Relaxed structures from a DFT study of AlCl adsorbed on Cu(111)

They can include metastable forms and reference structures, such as a clean host or a free molecule. Learned potentials proposed many of the starting structures, and made any amorphous part.

A slab (AlClCu64), relaxed in rev-vdW-DF2 with the first 32 atoms held:
66
Lattice="10.2041 0 0 -5.102 8.837 0 0 0 22.5" pbc="T T F"
Cu 1.276 0.736 6
Cu 3.826 0.736 6
Cu 6.378 0.736 6
Cu 8.929 0.736 6
Cu 0 2.946 6
Cu 2.551 2.946 6
Cu 5.102 2.946 6
Cu 7.653 2.946 6
Cu -1.276 5.155 6
Cu 1.275 5.155 6
Cu 3.826 5.155 6
Cu 6.378 5.155 6
Cu -2.551 7.364 6
Cu 0 7.364 6
Cu 2.551 7.364 6
Cu 5.102 7.364 6
Cu 0 0 8.083
Cu 2.551 0 8.083
Cu 5.102 0 8.083
Cu 7.653 0 8.083
Cu -1.276 2.209 8.083
Cu 1.275 2.209 8.083
Cu 3.826 2.209 8.083
Cu 6.378 2.209 8.083
Cu -2.551 4.418 8.083
Cu 0 4.418 8.083
Cu 2.551 4.418 8.083
Cu 5.102 4.418 8.083
Cu -3.827 6.628 8.083
Cu -1.276 6.628 8.083
Cu 1.276 6.628 8.083
Cu 3.826 6.628 8.083
Cu -0.036 1.492 10.148
Cu -1.306 3.7 10.135
Cu 1.241 3.702 10.133
Cu -2.58 5.908 10.149
Cu -0.031 5.909 10.135
Cu 2.517 5.913 10.148
Cu 3.792 8.121 10.15
Cu 2.516 1.496 10.164
Cu 5.07 1.492 10.158
Cu 7.62 1.493 10.161
Cu 3.789 3.701 10.164
Cu 6.349 3.7 10.161
Cu 5.069 5.91 10.155
Cu -3.86 8.12 10.155
Cu -1.306 8.116 10.161
Cu 1.241 8.119 10.161
Cu 1.236 0.753 12.22
Cu 3.789 0.76 12.219
Cu 6.337 0.76 12.225
Cu 8.886 0.751 12.224
Cu -0.043 2.937 12.203
Cu 2.501 2.975 12.248
Cu 5.063 2.967 12.219
Cu 7.621 2.971 12.241
Cu -1.334 5.189 12.213
Cu 1.262 5.196 12.203
Cu 3.792 5.181 12.22
Cu 6.335 5.18 12.219
Cu -2.594 7.389 12.219
Cu -0.038 7.38 12.241
Cu 2.517 7.394 12.224
Cu 5.061 7.388 12.219
Al -0.012 4.426 14.099
Cl -0.012 4.425 16.198

A slab (AlClCu64), relaxed in rev-vdW-DF2 with the first 32 atoms held:
66
Lattice="10.2041 0 0 -5.102 8.837 0 0 0 22.5" pbc="T T F"
Cu 1.276 0.736 6
Cu 3.826 0.736 6
Cu 6.378 0.736 6
Cu 8.929 0.736 6
Cu 0 2.946 6
Cu 2.551 2.946 6
Cu 5.102 2.946 6
Cu 7.653 2.946 6
Cu -1.276 5.155 6
Cu 1.275 5.155 6
Cu 3.826 5.155 6
Cu 6.378 5.155 6
Cu -2.551 7.364 6
Cu 0 7.364 6
Cu 2.551 7.364 6
Cu 5.102 7.364 6
Cu 0 0 8.083
Cu 2.551 0 8.083
Cu 5.102 0 8.083
Cu 7.653 0 8.083
Cu -1.276 2.209 8.083
Cu 1.275 2.209 8.083
Cu 3.826 2.209 8.083
Cu 6.378 2.209 8.083
Cu -2.551 4.418 8.083
Cu 0 4.418 8.083
Cu 2.551 4.418 8.083
Cu 5.102 4.418 8.083
Cu -3.827 6.628 8.083
Cu -1.276 6.628 8.083
Cu 1.276 6.628 8.083
Cu 3.826 6.628 8.083
Cu 2.52 1.491 10.135
Cu 5.068 1.492 10.133
Cu 1.246 3.698 10.15
Cu 3.795 3.699 10.136
Cu 6.342 3.703 10.149
Cu -2.586 5.91 10.15
Cu -1.312 8.117 10.146
Cu -0.029 1.49 10.161
Cu 7.615 1.491 10.164
Cu -1.309 3.7 10.155
Cu -0.033 5.909 10.155
Cu 2.521 5.906 10.161
Cu 5.068 5.909 10.161
Cu -3.86 8.12 10.161
Cu 1.24 8.123 10.164
Cu 3.794 8.118 10.158
Cu 3.784 0.724 12.198
Cu 1.243 0.76 12.241
Cu 6.327 0.764 12.248
Cu 8.889 0.756 12.219
Cu -0.043 2.969 12.219
Cu 2.492 2.978 12.214
Cu 5.086 2.985 12.207
Cu 7.617 2.97 12.221
Cu -1.317 5.177 12.219
Cu 1.232 5.178 12.219
Cu 3.788 5.17 12.241
Cu 6.342 5.183 12.224
Cu -2.594 7.377 12.223
Cu -0.04 7.379 12.22
Cu 2.513 7.387 12.219
Cu 5.061 7.387 12.225
Al 3.808 2.2 14.099
Cl 3.796 2.17 16.198

A slab (AlClCu64), relaxed in rev-vdW-DF2 with the first 32 atoms held:
66
Lattice="10.2041 0 0 -5.102 8.837 0 0 0 22.5" pbc="T T F"
Cu 1.276 0.736 6
Cu 3.826 0.736 6
Cu 6.378 0.736 6
Cu 8.929 0.736 6
Cu 0 2.946 6
Cu 2.551 2.946 6
Cu 5.102 2.946 6
Cu 7.653 2.946 6
Cu -1.276 5.155 6
Cu 1.275 5.155 6
Cu 3.826 5.155 6
Cu 6.378 5.155 6
Cu -2.551 7.364 6
Cu 0 7.364 6
Cu 2.551 7.364 6
Cu 5.102 7.364 6
Cu 0 0 8.083
Cu 2.551 0 8.083
Cu 5.102 0 8.083
Cu 7.653 0 8.083
Cu -1.276 2.209 8.083
Cu 1.275 2.209 8.083
Cu 3.826 2.209 8.083
Cu 6.378 2.209 8.083
Cu -2.551 4.418 8.083
Cu 0 4.418 8.083
Cu 2.551 4.418 8.083
Cu 5.102 4.418 8.083
Cu -3.827 6.628 8.083
Cu -1.276 6.628 8.083
Cu 1.276 6.628 8.083
Cu 3.826 6.628 8.083
Cu 3.794 3.7 10.111
Cu -0.031 1.491 10.157
Cu 2.52 1.491 10.152
Cu 5.062 1.493 10.153
Cu 7.618 1.493 10.156
Cu -1.309 3.703 10.157
Cu 1.247 3.703 10.15
Cu 6.34 3.706 10.153
Cu -2.587 5.911 10.159
Cu -0.029 5.908 10.162
Cu 2.519 5.905 10.15
Cu 5.07 5.908 10.152
Cu -3.86 8.119 10.154
Cu -1.311 8.122 10.159
Cu 1.241 8.119 10.157
Cu 3.795 8.118 10.157
Cu 1.23 0.752 12.224
Cu 3.784 0.766 12.241
Cu 6.34 0.755 12.22
Cu 8.889 0.759 12.222
Cu 2.483 2.948 12.204
Cu -0.045 2.967 12.22
Cu 5.083 2.957 12.212
Cu 7.617 2.968 12.22
Cu -1.316 5.179 12.219
Cu 1.245 5.172 12.247
Cu 3.79 5.211 12.205
Cu 6.331 5.176 12.241
Cu -2.592 7.387 12.224
Cu -0.041 7.386 12.219
Cu 2.509 7.391 12.22
Cu 5.065 7.395 12.224
Al 3.76 3.717 14.098
Cl 3.767 3.717 16.197
